Relaxed structures: Fm-3m CsF(100) on Fddd SrN6(011)

6 cells of CsF(100) on 2 of SrN6(011), with [011] along [01-1]; the film is strained by −2.6% and −3.3% in the plane and +1.6% along its normal. The learned potential PET-MAD placed the film on the substrate, for up to three pairs of terminations. DFT then relaxed up to 6 Å on each side of the interface, with the rest of the substrate held and the rest of the film rigid, and the same atoms of each slab alone.

The interface (42 Cs, 42 F, 120 N and 20 Sr atoms), relaxed in r2SCAN+rVV10:
224
Lattice="0 8.1949 0 -12.2098 0 0 0 0 53.76" pbc="T T F"
N -11.638 3.419 6.646
N -5.533 3.419 6.646
N -11.258 7.518 6.659
N -5.153 7.518 6.659
N -10.655 2.915 6.997
N -4.55 2.915 6.997
N -6.134 7.008 7.007
N -0.029 7.008 7.007
N -9.641 2.421 7.365
N -3.536 2.421 7.365
N -7.146 6.509 7.37
N -1.042 6.509 7.37
Sr -7.616 3.967 8.136
Sr -1.511 3.967 8.136
Sr -9.175 8.065 8.134
Sr -3.07 8.065 8.134
N -7.017 1.387 8.624
N -0.912 1.387 8.624
N -9.778 5.483 8.619
N -3.673 5.483 8.619
N -6.107 0.883 9.153
N -0.002 0.883 9.153
N -10.684 4.977 9.152
N -4.579 4.977 9.152
N -11.301 0.357 9.669
N -5.196 0.357 9.669
N -11.592 4.448 9.67
N -5.487 4.448 9.67
N -8.268 3.553 10.684
N -2.163 3.553 10.684
N -8.523 7.644 10.68
N -2.418 7.644 10.68
N -9.157 3.008 11.212
N -3.052 3.008 11.212
N -7.633 7.102 11.21
N -1.528 7.102 11.21
N -10.046 2.49 11.769
N -3.941 2.49 11.769
N -6.742 6.588 11.769
N -0.638 6.588 11.769
Sr -6.105 4.051 12.234
Sr 0 4.051 12.234
Sr -10.684 8.148 12.234
Sr -4.579 8.148 12.234
N -6.742 1.514 12.7
N -0.638 1.514 12.7
N -10.046 5.611 12.7
N -3.941 5.611 12.7
N -7.631 0.981 13.258
N -1.526 0.981 13.258
N -9.157 5.079 13.258
N -3.053 5.079 13.258
N -8.52 0.425 13.793
N -2.415 0.425 13.793
N -8.269 4.522 13.793
N -2.164 4.522 13.793
N -11.572 3.595 14.773
N -5.467 3.595 14.773
N -11.321 7.692 14.773
N -5.216 7.692 14.773
N -10.684 3.038 15.308
N -4.579 3.038 15.308
N -6.105 7.136 15.308
N 0 7.136 15.308
N -9.795 2.506 15.866
N -3.69 2.506 15.866
N -6.994 6.604 15.866
N -0.889 6.604 15.866
Sr -7.631 4.066 16.332
Sr -1.526 4.066 16.332
Sr -9.157 8.164 16.332
Sr -3.053 8.164 16.332
N -6.994 1.529 16.797
N -0.889 1.529 16.797
N -9.795 5.627 16.797
N -3.69 5.627 16.797
N -6.105 0.997 17.356
N 0 0.997 17.356
N -10.684 5.094 17.356
N -4.579 5.094 17.356
N -11.321 0.44 17.89
N -5.216 0.44 17.89
N -11.572 4.538 17.89
N -5.467 4.538 17.89
N -8.269 3.611 18.87
N -2.164 3.611 18.87
N -8.52 7.708 18.87
N -2.415 7.708 18.87
N -9.157 3.054 19.405
N -3.053 3.054 19.405
N -7.631 7.151 19.405
N -1.526 7.151 19.405
N -10.046 2.522 19.964
N -3.941 2.522 19.964
N -6.742 6.619 19.964
N -0.638 6.619 19.964
Sr -6.105 4.082 20.429
Sr 0 4.082 20.429
Sr -10.684 8.179 20.429
Sr -4.579 8.179 20.429
N -6.785 1.544 20.824
N -0.62 1.545 20.906
N -10.026 5.636 20.85
N -3.959 5.652 20.975
N -7.651 1.031 21.418
N -9.149 5.124 21.431
N -1.517 1.029 21.453
N -3.051 5.139 21.521
N -8.522 0.489 21.988
N -2.414 0.489 21.976
N -8.268 4.588 21.988
N -2.15 4.612 22.048
N -5.513 3.529 22.954
N -11.58 3.674 23.021
N -11.294 7.617 22.979
N -5.264 7.905 22.965
N -10.677 3.145 23.54
N -4.576 3.084 23.502
N -0.007 7.172 23.55
N -6.118 7.307 23.499
N -9.77 2.628 24.084
N -3.649 2.653 24.067
N -6.974 6.73 24.053
N -0.923 6.745 24.138
Sr -9.168 0.053 24.489
Sr -3.065 0.117 24.476
Sr -7.597 4.129 24.474
Sr -1.588 4.23 24.847
N -3.757 5.876 25.038
N -1.013 1.616 25.262
N -7.22 1.605 25.471
N -4.648 5.25 25.491
N -9.441 5.756 25.47
N -0.027 1.06 25.599
N -6.166 1.122 25.729
N -10.473 5.221 25.73
N -11.277 0.502 25.954
N -5.142 0.639 25.981
N -5.51 4.614 25.952
N -11.466 4.69 25.987
F -2.122 4.381 27.11
Cs -4.218 2.601 28.48
Cs -4.267 6.65 28.52
Cs -0.094 6.665 28.495
F -2.187 0.472 28.599
Cs -0.089 2.562 28.558
Cs -8.276 2.555 28.701
Cs -8.251 6.661 28.677
F -10.314 0.493 28.936
F -6.208 0.525 28.862
F -10.291 4.627 28.887
F -6.248 4.603 28.997
Cs -2.172 0.519 31.595
F -4.151 2.599 31.617
F -0.187 2.611 31.619
F -4.162 6.637 31.585
F -0.191 6.626 31.591
Cs -6.208 0.528 31.723
F -8.286 2.54 31.721
Cs -10.296 4.625 31.737
F -8.272 6.695 31.716
Cs -10.35 0.513 31.76
Cs -6.252 4.612 31.787
Cs -2.18 4.62 31.794
F -10.313 0.521 34.736
F -6.243 0.521 34.736
F -2.173 0.521 34.736
Cs -8.278 2.57 34.736
Cs -4.208 2.57 34.736
Cs -0.138 2.57 34.736
F -10.313 4.619 34.736
F -6.243 4.619 34.736
F -2.173 4.619 34.736
Cs -8.278 6.668 34.736
Cs -4.208 6.668 34.736
Cs -0.138 6.668 34.736
Cs -10.313 0.521 37.758
Cs -6.243 0.521 37.758
Cs -2.173 0.521 37.758
F -8.278 2.57 37.758
F -4.208 2.57 37.758
F -0.138 2.57 37.758
Cs -10.313 4.619 37.758
Cs -6.243 4.619 37.758
Cs -2.173 4.619 37.758
F -8.278 6.668 37.758
F -4.208 6.668 37.758
F -0.138 6.668 37.758
F -10.313 0.521 40.779
F -6.243 0.521 40.779
F -2.173 0.521 40.779
Cs -8.278 2.57 40.779
Cs -4.208 2.57 40.779
Cs -0.138 2.57 40.779
F -10.313 4.619 40.779
F -6.243 4.619 40.779
F -2.173 4.619 40.779
Cs -8.278 6.668 40.779
Cs -4.208 6.668 40.779
Cs -0.138 6.668 40.779
Cs -10.309 0.529 43.812
Cs -6.239 0.529 43.812
Cs -2.169 0.529 43.812
Cs -10.309 4.626 43.812
Cs -6.239 4.626 43.812
Cs -2.169 4.626 43.812
F -8.274 2.582 43.912
F -4.204 2.582 43.912
F -0.134 2.582 43.912
F -8.274 6.68 43.912
F -4.204 6.68 43.912
F -0.134 6.68 43.912
F -10.317 0.525 46.755
F -6.247 0.525 46.755
F -2.177 0.525 46.755
F -10.317 4.623 46.755
F -6.247 4.623 46.755
F -2.177 4.623 46.755
Cs -8.28 2.574 46.896
Cs -4.211 2.574 46.896
Cs -0.141 2.574 46.896
Cs -8.28 6.671 46.896
Cs -4.211 6.671 46.896
Cs -0.141 6.671 46.896

The strained slab of Fm-3m CsF(100) alone (42 Cs and 42 F atoms), relaxed in r2SCAN+rVV10:
84
Lattice="0 8.1949 0 -12.2098 0 0 0 0 32" pbc="T T F"
Cs -8.291 2.591 6.856
Cs -4.219 2.59 6.858
Cs -0.151 2.591 6.85
Cs -8.293 6.687 6.853
Cs -4.223 6.685 6.866
Cs -0.151 6.687 6.867
F -10.328 0.542 7.008
F -6.258 0.542 7.006
F -2.188 0.54 7.003
F -10.327 4.636 7.002
F -6.263 4.641 6.994
F -2.187 4.636 7.009
F -8.286 2.594 9.858
F -4.221 2.592 9.856
F -0.152 2.591 9.852
Cs -6.251 4.642 9.945
F -8.291 6.688 9.852
F -4.216 6.688 9.864
F -0.146 6.694 9.863
Cs -10.316 0.544 9.953
Cs -6.25 0.541 9.952
Cs -2.181 0.542 9.953
Cs -10.323 4.636 9.951
Cs -2.174 4.641 9.957
F -10.318 0.535 12.99
F -6.248 0.535 12.99
F -2.179 0.535 12.99
Cs -8.283 2.583 12.99
Cs -4.213 2.583 12.99
Cs -0.143 2.583 12.99
F -10.318 4.632 12.99
F -6.248 4.632 12.99
F -2.179 4.632 12.99
Cs -8.283 6.681 12.99
Cs -4.213 6.681 12.99
Cs -0.143 6.681 12.99
Cs -10.318 0.535 16.011
Cs -6.248 0.535 16.011
Cs -2.179 0.535 16.011
F -8.283 2.583 16.011
F -4.213 2.583 16.011
F -0.143 2.583 16.011
Cs -10.318 4.632 16.011
Cs -6.248 4.632 16.011
Cs -2.179 4.632 16.011
F -8.283 6.681 16.011
F -4.213 6.681 16.011
F -0.143 6.681 16.011
F -10.318 0.535 19.032
F -6.248 0.535 19.032
F -2.179 0.535 19.032
Cs -8.283 2.583 19.032
Cs -4.213 2.583 19.032
Cs -0.143 2.583 19.032
F -10.318 4.632 19.032
F -6.248 4.632 19.032
F -2.179 4.632 19.032
Cs -8.283 6.681 19.032
Cs -4.213 6.681 19.032
Cs -0.143 6.681 19.032
Cs -10.314 0.542 22.065
Cs -6.244 0.542 22.065
Cs -2.174 0.542 22.065
Cs -10.314 4.64 22.065
Cs -6.244 4.64 22.065
Cs -2.174 4.64 22.065
F -8.279 2.596 22.165
F -4.209 2.596 22.165
F -0.139 2.596 22.165
F -8.279 6.693 22.165
F -4.209 6.693 22.165
F -0.139 6.693 22.165
F -10.322 0.539 25.008
F -6.252 0.539 25.008
F -2.182 0.539 25.008
F -10.322 4.636 25.008
F -6.252 4.636 25.008
F -2.182 4.636 25.008
Cs -8.286 2.587 25.15
Cs -4.216 2.587 25.15
Cs -0.146 2.587 25.15
Cs -8.286 6.685 25.15
Cs -4.216 6.685 25.15
Cs -0.146 6.685 25.15
